Relaxed surfaces of SLa4Bi3Ni (R3m)

Miller indices refer to the conventional cell with roughly a = 4.6 Å, c = 43.8 Å. A slab's termination, or an adsorbate's site, needn't be the most stable one. Unless it was free, the lattice is the bulk crystal's, which may come from another functional.

A (01-18) slab (9 Bi, 12 La, 3 Ni and 3 S atoms), relaxed in RPBE with the first 9 atoms held:
27
Lattice="4.6455 0 0 0 18.5727 0 0 0 23.9381" pbc="T T F"
Ni 2.323 9.397 11.104
La 2.323 2.032 12.464
Bi 0 4.395 12.493
La 2.323 6.744 12.513
Bi 0 9.227 12.627
S 0 18.538 12.644
La 2.323 11.723 12.75
Bi 0 14.107 12.794
La 2.323 16.485 12.834
Ni 0 11.721 8.238
Bi 2.323 6.681 9.075
La 0 9.052 9.229
Bi 2.323 11.591 9.343
Bi 2.323 16.464 9.321
La 0 4.263 9.367
S 2.323 2.234 9.458
La 0 14.142 9.518
La 0 0.168 9.788
Ni 0 7.102 14.428
La 0 18.367 15.501
La 0 4.397 15.76
S 2.323 16.278 15.819
La 0 9.403 15.945
La 0 14.227 15.93
Bi 2.323 2.061 15.96
Bi 2.323 6.879 15.99
Bi 2.323 11.833 16.198

A (01-18) slab (9 Bi, 12 La, 3 Ni and 3 S atoms), relaxed in RPBE with the first 15 atoms held:
27
Lattice="4.6455 0 0 0 18.5727 0 0 0 23.9381" pbc="T T F"
Ni 0 11.721 6.988
Bi 2.323 6.681 7.825
La 0 9.052 7.979
La 0 4.263 8.117
Bi 2.323 11.591 8.093
Bi 2.323 16.464 8.071
S 2.323 2.234 8.208
La 0 14.142 8.268
La 0 0.168 8.538
Ni 2.323 9.397 9.854
La 2.323 2.032 11.214
Bi 0 4.395 11.243
La 2.323 6.744 11.263
Bi 0 9.227 11.377
S 0 18.538 11.394
La 2.323 11.713 11.522
Bi 0 14.097 11.457
La 2.323 16.537 11.463
Ni 0 7.105 13.181
La 0 18.358 14.237
La 0 4.393 14.509
S 2.323 16.28 14.496
La 0 14.238 14.601
Bi 2.323 2.056 14.709
Bi 2.323 6.88 14.742
La 0 9.405 14.698
Bi 2.323 11.844 14.944

A (01-18) slab with H added as an adsorbate (18 Bi, 1 H, 24 La, 6 Ni and 6 S atoms), relaxed in RPBE with the first 34 atoms held:
55
Lattice="9.2911 0 0 0 18.5727 0 0 0 23.9381" pbc="T T F"
Bi 2.323 11.833 6.49
Bi 6.968 11.833 6.49
Bi 2.323 2.061 6.728
Bi 6.968 2.061 6.728
Bi 2.323 6.879 6.698
Bi 6.968 6.879 6.698
La 0 9.403 6.743
La 4.646 9.403 6.743
La 0 14.227 6.758
La 4.646 14.227 6.758
La 0 4.397 6.929
La 4.646 4.397 6.929
S 2.323 16.278 6.869
S 6.968 16.278 6.869
La 0 18.367 7.187
La 4.646 18.367 7.187
Ni 0 7.102 8.26
Ni 4.646 7.102 8.26
La 2.323 11.723 9.938
La 6.968 11.723 9.938
Bi 0 14.107 9.894
Bi 4.646 14.107 9.894
La 2.323 16.485 9.854
La 6.968 16.485 9.854
S 0 18.538 10.044
S 4.646 18.538 10.044
Bi 0 9.227 10.061
Bi 4.646 9.227 10.061
La 2.323 2.032 10.224
La 6.968 2.032 10.224
Bi 0 4.395 10.195
Bi 4.646 4.395 10.195
La 2.323 6.744 10.176
La 6.968 6.744 10.176
Ni 2.311 9.361 11.619
Ni 6.981 9.358 11.622
La 0 0.173 12.911
La 4.646 0.195 12.905
S 2.315 2.244 13.226
S 6.976 2.243 13.226
La 4.647 14.108 13.183
La -0.001 4.276 13.324
La 4.645 4.278 13.325
La 9.29 14.196 13.302
Bi 2.36 16.498 13.339
Bi 6.93 16.499 13.341
Bi 2.254 11.546 13.365
Bi 7.036 11.543 13.37
La 0.001 9.028 13.458
La 4.646 9.06 13.462
Bi 2.332 6.674 13.609
Bi 6.959 6.674 13.609
Ni 4.644 11.703 14.41
Ni 0.005 12.038 14.667
H 9.275 13.293 15.631

A (01-18) slab with H added as an adsorbate (18 Bi, 1 H, 24 La, 6 Ni and 6 S atoms), relaxed in RPBE with the first 34 atoms held:
55
Lattice="9.2911 0 0 0 18.5727 0 0 0 23.9381" pbc="T T F"
Bi 2.323 11.833 6.49
Bi 6.968 11.833 6.49
Bi 2.323 2.061 6.728
Bi 6.968 2.061 6.728
Bi 2.323 6.879 6.698
Bi 6.968 6.879 6.698
La 0 9.403 6.743
La 4.646 9.403 6.743
La 0 14.227 6.758
La 4.646 14.227 6.758
La 0 4.397 6.929
La 4.646 4.397 6.929
S 2.323 16.278 6.869
S 6.968 16.278 6.869
La 0 18.367 7.187
La 4.646 18.367 7.187
Ni 0 7.102 8.26
Ni 4.646 7.102 8.26
La 2.323 11.723 9.938
La 6.968 11.723 9.938
Bi 0 14.107 9.894
Bi 4.646 14.107 9.894
La 2.323 16.485 9.854
La 6.968 16.485 9.854
S 0 18.538 10.044
S 4.646 18.538 10.044
Bi 0 9.227 10.061
Bi 4.646 9.227 10.061
La 2.323 2.032 10.224
La 6.968 2.032 10.224
Bi 0 4.395 10.195
Bi 4.646 4.395 10.195
La 2.323 6.744 10.176
La 6.968 6.744 10.176
Ni 2.323 9.341 11.631
Ni 6.968 9.341 11.633
La 4.646 0.13 12.913
La 9.29 0.288 13.067
S 2.554 2.235 13.108
S 6.733 2.242 13.106
La 0 14.14 13.168
La 4.646 14.158 13.163
La 4.641 4.313 13.329
Bi 2.326 11.587 13.335
Bi 6.965 11.587 13.349
La 9.29 4.127 13.405
Bi 2.296 16.466 13.373
Bi 6.995 16.469 13.372
La 4.644 9.039 13.472
La 0 9.059 13.482
Bi 2.296 6.688 13.604
Bi 6.991 6.689 13.604
H 9.29 2.112 14.467
Ni 0.003 11.725 14.463
Ni 4.642 11.734 14.457

A (01-18) slab with H added as an adsorbate (18 Bi, 1 H, 24 La, 6 Ni and 6 S atoms), relaxed in RPBE with the first 34 atoms held:
55
Lattice="9.2911 0 0 0 18.5727 0 0 0 23.9381" pbc="T T F"
Bi 2.323 11.833 6.49
Bi 6.968 11.833 6.49
Bi 2.323 2.061 6.728
Bi 6.968 2.061 6.728
Bi 2.323 6.879 6.698
Bi 6.968 6.879 6.698
La 0 9.403 6.743
La 4.646 9.403 6.743
La 0 14.227 6.758
La 4.646 14.227 6.758
La 0 4.397 6.929
La 4.646 4.397 6.929
S 2.323 16.278 6.869
S 6.968 16.278 6.869
La 0 18.367 7.187
La 4.646 18.367 7.187
Ni 0 7.102 8.26
Ni 4.646 7.102 8.26
La 2.323 11.723 9.938
La 6.968 11.723 9.938
Bi 0 14.107 9.894
Bi 4.646 14.107 9.894
La 2.323 16.485 9.854
La 6.968 16.485 9.854
S 0 18.538 10.044
S 4.646 18.538 10.044
Bi 0 9.227 10.061
Bi 4.646 9.227 10.061
La 2.323 2.032 10.224
La 6.968 2.032 10.224
Bi 0 4.395 10.195
Bi 4.646 4.395 10.195
La 2.323 6.744 10.176
La 6.968 6.744 10.176
Ni 2.323 9.33 11.641
Ni 6.968 9.356 11.63
H 2.323 0.066 11.652
La 0.192 0.15 12.871
La 4.453 0.15 12.871
S 6.968 2.295 13.176
La 4.682 14.154 13.174
La 9.255 14.154 13.174
La 4.655 4.289 13.335
La 9.282 4.289 13.335
Bi 2.323 11.601 13.319
Bi 6.968 16.534 13.319
S 2.323 2.377 13.367
Bi 6.968 11.594 13.361
La 4.647 9.075 13.474
La 9.29 9.075 13.474
Bi 2.323 6.723 13.586
Bi 6.968 6.706 13.611
Bi 2.323 16.354 13.591
Ni 0.011 11.729 14.457
Ni 4.634 11.729 14.457

A (01-18) slab (18 Bi, 24 La, 6 Ni and 6 S atoms), relaxed in RPBE with the first 34 atoms held:
54
Lattice="9.2911 0 0 0 18.5727 0 0 0 23.9381" pbc="T T F"
Bi 2.323 11.833 6.49
Bi 6.968 11.833 6.49
Bi 2.323 2.061 6.728
Bi 6.968 2.061 6.728
Bi 2.323 6.879 6.698
Bi 6.968 6.879 6.698
La 0 9.403 6.743
La 4.646 9.403 6.743
La 0 14.227 6.758
La 4.646 14.227 6.758
La 0 4.397 6.929
La 4.646 4.397 6.929
S 2.323 16.278 6.869
S 6.968 16.278 6.869
La 0 18.367 7.187
La 4.646 18.367 7.187
Ni 0 7.102 8.26
Ni 4.646 7.102 8.26
La 2.323 11.723 9.938
La 6.968 11.723 9.938
Bi 0 14.107 9.894
Bi 4.646 14.107 9.894
La 2.323 16.485 9.854
La 6.968 16.485 9.854
S 0 18.538 10.044
S 4.646 18.538 10.044
Bi 0 9.227 10.061
Bi 4.646 9.227 10.061
La 2.323 2.032 10.224
La 6.968 2.032 10.224
Bi 0 4.395 10.195
Bi 4.646 4.395 10.195
La 2.323 6.744 10.176
La 6.968 6.744 10.176
Ni 2.321 9.347 11.632
Ni 6.97 9.348 11.632
La 0 0.174 12.902
La 4.646 0.174 12.902
S 2.323 2.241 13.233
S 6.968 2.241 13.233
La 0 14.151 13.166
La 4.646 14.151 13.167
La -0.001 4.265 13.318
La 4.646 4.266 13.318
Bi 2.326 11.591 13.344
Bi 6.965 11.591 13.344
Bi 2.323 16.47 13.369
Bi 6.968 16.47 13.369
La 0 9.055 13.472
La 4.646 9.055 13.474
Bi 2.322 6.689 13.61
Bi 6.969 6.69 13.61
Ni 0 11.74 14.451
Ni 4.646 11.722 14.466
